Relaxed structures: Fm-3m SrTe(100) on Pm-3m CsPbF3(100)

1 cell of SrTe(100) on 1 of CsPbF3(100), with [01-1] along [010]; the film is strained by +1.7% and +1.7% in the plane and −0.3% along its normal. The learned potential PET-MAD placed the film on the substrate, for up to three pairs of terminations. DFT then relaxed up to 6 Å on each side of the interface, with the rest of the substrate held and the rest of the film rigid, and the same atoms of each slab alone.

The interface (4 Cs, 12 F, 4 Pb, 6 Sr and 6 Te atoms), relaxed in r2SCAN+rVV10:
32
Lattice="4.8015 0 0 0 4.8015 0 0 0 50.4" pbc="T T F"
Pb 2.391 2.399 7.174
F 2.389 0.003 7.583
F 4.801 2.4 7.584
F 2.397 2.399 9.382
Cs 4.796 4.801 9.522
F 2.401 0 11.872
F 0 2.401 11.872
Pb 2.401 2.401 11.872
Cs 0 0 14.273
F 2.401 2.401 14.273
F 2.401 0 16.674
F 0 2.401 16.674
Pb 2.401 2.401 16.674
Cs 0 0 19.074
F 2.401 2.401 19.074
F 2.404 0.16 21.039
F 0.001 2.377 21.106
Pb 2.403 2.43 21.417
Cs 0.005 0.06 23.197
F 2.407 1.698 23.918
Sr 2.409 1.761 26.44
Te 0.009 4.119 26.579
Te 2.412 1.761 29.825
Sr 0.011 4.163 29.875
Sr 2.412 1.769 33.171
Te 0.011 4.17 33.171
Te 2.412 1.769 36.501
Sr 0.011 4.17 36.501
Sr 2.42 1.774 39.836
Te 0.014 4.173 39.795
Sr 0.018 4.172 43.038
Te 2.416 1.772 43.16

The strained slab of Fm-3m SrTe(100) alone (6 Sr and 6 Te atoms), relaxed in r2SCAN+rVV10:
12
Lattice="4.8015 0 0 0 4.8015 0 0 0 30.24" pbc="T T F"
Te 0.02 4.225 6.797
Sr 2.423 1.822 6.918
Sr 0.019 4.224 10.12
Te 2.418 1.824 10.161
Sr 2.417 1.822 13.454
Te 0.017 4.222 13.454
Te 2.417 1.822 16.784
Sr 0.017 4.222 16.784
Sr 2.425 1.826 20.12
Te 0.019 4.226 20.078
Sr 0.023 4.224 23.321
Te 2.421 1.824 23.443

The interface (4 Cs, 12 F, 4 Pb, 6 Sr and 6 Te atoms), relaxed in r2SCAN+rVV10:
32
Lattice="4.8015 0 0 0 4.8015 0 0 0 50.4" pbc="T T F"
F 2.376 2.401 6.993
Cs 0.022 0.003 7.157
F 2.346 0.023 9.184
F 0.057 2.371 9.179
Pb 2.434 2.416 9.293
Cs 0 0 11.833
F 2.401 2.401 11.833
F 2.401 0 14.234
F 0 2.401 14.234
Pb 2.401 2.401 14.234
Cs 0 0 16.635
F 2.401 2.401 16.635
F 2.401 0 19.035
F 0 2.401 19.035
Pb 2.401 2.401 19.035
Cs 4.778 0.065 21.344
F 2.263 2.06 21.456
F 4.546 2.463 23.1
Pb 2.33 2.495 23.773
F 1.887 0.217 24.341
Sr 1.486 0.103 26.733
Te 3.907 2.503 26.728
Te 1.441 0.087 30.066
Sr 3.838 2.487 30.073
Sr 1.436 0.083 33.389
Te 3.836 2.483 33.389
Te 1.436 0.083 36.719
Sr 3.836 2.483 36.719
Te 3.839 2.487 40.013
Sr 1.444 0.087 40.055
Sr 3.843 2.485 43.256
Te 1.44 0.085 43.378
